Relaxed surfaces of Na2CrN2 (Ibam)

Miller indices refer to the conventional cell with roughly a = 5.5 Å, b = 9.6 Å, c = 5.0 Å. A slab's termination, or an adsorbate's site, needn't be the most stable one. Unless it was free, the lattice is the bulk crystal's, which may come from another functional.

A (110) slab (12 Cr, 24 N and 24 Na atoms, net moment 7.1 μB), relaxed in PBEsol with the first 24 atoms held:
60
Lattice="6.0452 0 0 2.0476 8.9824 0 0 0 29.1187" pbc="T T F"
Na 2.757 1.227 12.176
Na 6.803 5.718 12.176
Na 3.786 4.375 12.549
Na 7.833 8.867 12.549
N 1.768 3.477 13.414
N 5.815 7.968 13.414
Na 5.385 2.396 13.693
Na 3.386 6.888 13.693
N 1.31 0.583 14.329
N 5.356 5.074 14.329
Cr 1.997 2.234 14.746
Cr 7.043 4.479 14.746
Cr 6.043 6.725 14.746
Cr 5.044 8.971 14.746
N 3.683 1.639 15.163
N 1.685 6.13 15.163
Na 3.655 4.317 15.798
Na 7.701 8.808 15.798
N 1.226 3.236 16.078
N 5.273 7.727 16.078
Na 5.253 2.338 16.942
Na 3.255 6.829 16.942
Na 2.236 0.995 17.316
Na 6.283 5.486 17.316
Na 3.743 5.74 6.913
Na 7.871 8.844 7.361
Na 1.222 3.328 7.715
N 5.407 2.282 8.695
N 3.372 7.151 8.733
Na 2.822 0.349 8.754
Na 6.596 6.221 8.799
N 2.874 4.15 9.385
N 6.886 8.46 9.681
Cr 4.511 3.431 9.838
Cr 3.544 5.709 9.921
Cr 5.5 1.168 10.047
Cr 2.534 7.934 10.091
N 5.169 5.073 10.352
N 1.152 0.6 10.521
Na 1.262 3.194 10.866
Na 5.178 7.674 11.129
N 4.686 2.234 11.244
N 2.76 6.632 11.339
N 0.24 0.133 18.208
N 4.187 4.547 18.152
Na 1.835 3.542 18.344
Na 5.99 8.008 18.376
N 1.811 6.277 19.102
N 3.814 1.614 19.238
Cr 5.584 1.157 19.533
Cr 4.441 3.319 19.48
Cr 3.447 5.58 19.487
Cr 2.6 7.885 19.54
N 6.159 2.893 19.786
N 4.265 7.14 19.833
Na 6.203 5.35 20.555
N 3.596 4.284 20.716
N 7.905 8.923 20.799
Na 2.035 2.472 20.985
Na 5.532 8.693 21.03

A (110) slab (6 Cr, 12 N and 12 Na atoms, net moment 3.6 μB), relaxed in PBEsol with the first 10 atoms held:
30
Lattice="4.9159 0 0 2.4579 5.5229 0 0 0 28.2539" pbc="T T F"
N 4.916 0.239 12.176
Na 2.458 3.104 12.456
N 4.916 4.166 13.091
Cr 3.687 5.465 13.508
Cr 6.145 5.465 13.508
N 2.458 1.242 13.925
Na 4.916 2.304 14.56
N 2.458 5.169 14.84
Na 2.458 2.96 15.705
Na 4.916 5.18 16.078
Na 2.458 0.275 7.443
N 2.458 2.942 7.538
N 4.916 1.438 8.49
Cr 1.227 2.715 8.783
Cr 3.689 2.715 8.783
N 4.916 4.03 9.119
Na 2.458 5.059 9.719
N 2.458 2.48 10.116
Na 2.458 0.222 10.891
Na 4.916 2.431 11.33
N 4.916 2.95 16.92
Na 4.916 0.31 17.3
N 2.458 1.384 17.851
Cr 1.226 2.675 18.247
Cr 3.69 2.675 18.247
N 2.458 3.946 18.613
Na 4.916 5.165 19.491
N 4.916 2.429 19.556
Na 2.458 3.33 20.948
Na 4.916 1.201 21.61

A (010) slab (6 Cr, 12 N and 12 Na atoms, net moment 2.2 μB), relaxed in PBEsol:
30
Lattice="4.9159 0 0 0 5.494 0 0 0 27.453" pbc="T T F"
Na 2.458 0.749 7.434
Na 0 4.745 7.434
N 0 1.728 8.017
N 2.458 3.766 8.017
Cr 1.229 2.747 8.934
Cr 3.687 2.747 8.934
N 2.458 1.736 9.849
N 0 3.758 9.849
Na 0 0.658 10.456
Na 2.458 4.836 10.456
Na 2.458 2.086 12.199
Na 0 3.408 12.199
N 0 1.007 12.805
N 2.458 4.487 12.805
Cr 1.229 0 13.727
Cr 3.687 0 13.727
N 2.458 1.007 14.648
N 0 4.487 14.648
Na 0 2.086 15.254
Na 2.458 3.408 15.254
Na 2.458 0.658 16.997
Na 0 4.836 16.997
N 0 1.736 17.604
N 2.458 3.758 17.604
Cr 1.229 2.747 18.519
Cr 3.687 2.747 18.519
N 2.458 1.728 19.436
N 0 3.766 19.436
Na 0 0.749 20.019
Na 2.458 4.745 20.019

A (121) slab (8 Cr, 16 N and 16 Na atoms, net moment 6 μB), relaxed in PBEsol with the first 16 atoms held:
40
Lattice="6.0452 0 0 0.4978 7.3554 0 0 0 26.1021" pbc="T T F"
Cr 2.547 5.986 10.868
N 3.318 4.36 11.233
N 2.737 0.159 11.621
N 0.861 6.169 11.571
N 0.279 1.968 11.959
Cr 1.05 0.341 12.323
Na 5.336 4.484 12.474
Na 2.708 2.61 12.872
Na 4.936 7.138 13.23
Na 2.308 5.265 13.628
Cr 6.096 2.052 13.779
N 0.821 0.425 14.144
N 4.409 2.234 14.481
N 0.738 3.579 14.531
N 4.326 5.388 14.869
Cr 5.097 3.762 15.234
Na 1.173 3.68 7.213
Na 4.234 6.558 7.272
Cr 4.44 2.413 8.058
N 5.13 0.908 8.32
N 5.204 3.936 8.62
N 2.802 2.73 8.657
Na 1.471 0.766 8.789
N 2.715 5.824 9.077
Cr 3.539 4.243 9.421
Na 5.882 6.123 9.498
Na 0.939 3.342 10.211
Na 4.407 1.448 10.634
Na 2.739 0.945 15.468
Na 0.66 6.406 15.891
Na 1.761 3.625 16.604
Cr 4.105 5.505 16.681
N 4.929 3.924 17.025
Na 5.675 1.627 17.313
N 4.842 7.018 17.445
N 2.44 5.812 17.482
N 2.016 1.485 17.782
Cr 3.204 7.335 18.044
Na 3.409 3.19 18.83
Na 0.425 6.068 18.889

A (100) slab (8 Cr, 16 N and 16 Na atoms, net moment 6.3 μB), relaxed in PBEsol:
40
Lattice="4.9159 0 0 0 9.5826 0 0 0 25.0768" pbc="T T F"
Na 2.458 2.969 6.363
Na 0 6.614 6.363
N 2.458 0.945 7.471
N 0 8.638 7.471
Cr 1.229 0 8.351
Cr 3.687 0 8.351
Na 0 3.402 8.881
Na 2.458 6.18 8.881
N 0 0.94 9.326
N 2.458 8.643 9.326
Na 2.458 1.599 10.316
Na 0 7.984 10.316
N 2.458 3.901 10.356
N 0 5.682 10.356
Cr 1.229 4.791 11.332
Cr 3.687 4.791 11.332
Na 0 1.59 11.708
Na 2.458 7.992 11.708
N 0 3.882 12.326
N 2.458 5.701 12.326
N 2.458 0.909 12.751
N 0 8.673 12.751
Na 2.458 3.201 13.369
Na 0 6.382 13.369
Cr 1.229 0 13.745
Cr 3.687 0 13.745
N 0 0.89 14.721
N 2.458 8.692 14.721
Na 0 3.192 14.76
Na 2.458 6.39 14.76
N 2.458 3.852 15.75
N 0 5.731 15.75
Na 2.458 1.389 16.195
Na 0 8.194 16.195
Cr 1.229 4.791 16.726
Cr 3.687 4.791 16.726
N 0 3.847 17.606
N 2.458 5.736 17.606
Na 0 1.822 18.714
Na 2.458 7.76 18.714

A (010) slab (24 Cr, 48 N and 48 Na atoms, net moment 11.8 μB), relaxed in PBEsol with the first 48 atoms held:
120
Lattice="5.494 0 0 0 19.6635 0 0 0 29.1939" pbc="T T F"
Na 3.406 0 12.201
Na 2.088 2.458 12.201
Na 3.406 4.916 12.201
Na 2.088 7.374 12.201
Na 3.406 9.832 12.201
Na 2.088 12.29 12.201
Na 3.406 14.748 12.201
Na 2.088 17.206 12.201
N 1.008 0 12.807
N 4.486 2.458 12.807
N 1.008 4.916 12.807
N 4.486 7.374 12.807
N 1.008 9.832 12.807
N 4.486 12.29 12.807
N 1.008 14.748 12.807
N 4.486 17.206 12.807
Cr 0 1.229 13.727
Cr 0 3.687 13.727
Cr 0 6.145 13.727
Cr 0 8.603 13.727
Cr 0 11.061 13.727
Cr 0 13.519 13.727
Cr 0 15.977 13.727
Cr 0 18.435 13.727
N 4.486 0 14.646
N 1.008 2.458 14.646
N 4.486 4.916 14.646
N 1.008 7.374 14.646
N 4.486 9.832 14.646
N 1.008 12.29 14.646
N 4.486 14.748 14.646
N 1.008 17.206 14.646
Na 2.088 0 15.252
Na 3.406 2.458 15.252
Na 2.088 4.916 15.252
Na 3.406 7.374 15.252
Na 2.088 9.832 15.252
Na 3.406 12.29 15.252
Na 2.088 14.748 15.252
Na 3.406 17.206 15.252
Na 4.835 0 16.993
Na 0.659 2.458 16.993
Na 4.835 4.916 16.993
Na 0.659 7.374 16.993
Na 4.835 9.832 16.993
Na 0.659 12.29 16.993
Na 4.835 14.748 16.993
Na 0.659 17.206 16.993
Na 4.896 4.627 7.529
Na 0.62 7.632 7.532
Na 4.896 14.459 7.528
Na 0.62 17.463 7.531
Na 0.004 1.215 7.573
Na 0.005 11.047 7.573
N 3.622 2.552 7.965
N 1.888 9.724 7.965
N 3.623 12.383 7.965
N 1.887 19.556 7.966
N 1.679 5.025 8.11
N 3.835 7.257 8.11
N 1.679 14.856 8.11
N 3.834 17.089 8.111
Cr 2.755 1.223 8.838
Cr 2.756 11.055 8.838
Cr 2.594 3.675 8.915
Cr 2.916 8.603 8.917
Cr 2.595 13.507 8.916
Cr 2.915 18.435 8.917
Cr 2.758 6.139 9.015
Cr 2.758 15.971 9.016
N 3.846 0.095 9.786
N 1.664 2.351 9.783
N 3.846 9.926 9.786
N 1.664 12.183 9.783
N 3.662 4.803 9.882
N 1.85 7.472 9.882
N 3.662 14.635 9.882
N 1.849 17.303 9.882
Na 0.746 0.018 10.439
Na 4.761 2.439 10.443
Na 0.746 9.849 10.439
Na 4.762 12.27 10.443
Na 0.583 4.882 10.496
Na 4.924 7.418 10.503
Na 0.583 14.714 10.496
Na 4.924 17.25 10.503
N 1.783 0.015 17.607
N 3.785 2.523 17.616
N 1.71 4.847 17.616
N 3.711 7.356 17.607
N 1.783 9.847 17.608
N 3.785 12.355 17.616
N 1.71 14.68 17.617
N 3.711 17.188 17.607
Cr 2.829 1.234 18.506
Cr 2.666 6.137 18.505
Cr 2.747 8.601 18.549
Cr 2.828 11.066 18.506
Cr 2.666 15.969 18.506
Cr 2.747 18.433 18.549
Cr 2.747 3.685 18.59
Cr 2.748 13.517 18.59
N 1.845 2.369 19.492
N 3.65 5.002 19.491
N 1.764 7.387 19.472
N 3.73 9.815 19.473
N 1.845 12.201 19.492
N 3.651 14.834 19.491
N 1.764 17.22 19.473
N 3.73 19.646 19.473
Na 0.509 0.286 19.909
Na 4.986 7.083 19.91
Na 0.508 10.119 19.91
Na 4.985 16.916 19.908
Na 0 3.685 20.036
Na 0.003 13.52 20.037
Na 3.083 1.541 21.4
Na 2.412 5.827 21.401
Na 3.085 11.376 21.4
Na 2.414 15.661 21.401
